Relaxed crystal structures

Zn3Ta2O8 (C2/c), relaxed in r2SCAN+rVV10:
{"group": "C2/c", "cell": {"a": 8.856, "b": 8.38, "c": 9.458, "beta": 116.34}, "sites": [["Zn", "4e", 0, 0.2378, 0.25], ["Zn", "8f", 0.157, 0.476, 0.9936], ["Ta", "8f", 0.0821, 0.1428, 0.6277], ["O", "8f", 0.0415, 0.1018, 0.1053], ["O", "8f", 0.0575, 0.3653, 0.5922], ["O", "8f", 0.1501, 0.136, 0.8567], ["O", "8f", 0.196, 0.3775, 0.3539]]}

NaInO2 (R-3m), relaxed in r2SCAN+rVV10:
{"group": "R-3m", "cell": {"a": 3.231, "c": 16.211}, "sites": [["Na", "3a", 0, 0, 0], ["In", "3b", 0, 0, 0.5], ["O", "6c", 0, 0, 0.2386]]}

ZrGeTe3 (Pnma), relaxed in r2SCAN+rVV10:
{"group": "Pnma", "cell": {"a": 10.487, "b": 4.021, "c": 15.074}, "sites": [["Zr", "4c", 0.1566, 0.25, 0.0412], ["Ge", "4c", 0.0692, 0.25, 0.6393], ["Te", "4c", 0.0077, 0.25, 0.8802], ["Te", "4c", 0.1697, 0.25, 0.4696], ["Te", "4c", 0.2842, 0.25, 0.2113]]}

ZrSnTe3 (Pnma), relaxed in r2SCAN+rVV10:
{"group": "Pnma", "cell": {"a": 10.41, "b": 4.1, "c": 15.469}, "sites": [["Zr", "4c", 0.1569, 0.25, 0.0465], ["Sn", "4c", 0.0573, 0.25, 0.6588], ["Te", "4c", 0.0151, 0.25, 0.8857], ["Te", "4c", 0.1692, 0.25, 0.4809], ["Te", "4c", 0.2647, 0.25, 0.2197]]}

ZrGeTe3 (C2/m), relaxed in r2SCAN+rVV10:
{"group": "C2/m", "cell": {"a": 7.021, "b": 12.146, "c": 7.637, "beta": 107.72}, "sites": [["Zr", "4g", 0, 0.3343, 0], ["Ge", "4i", 0.0562, 0, 0.1668], ["Te", "4i", 0.7297, 0, 0.2617], ["Te", "8j", 0.265, 0.1793, 0.2594]]}
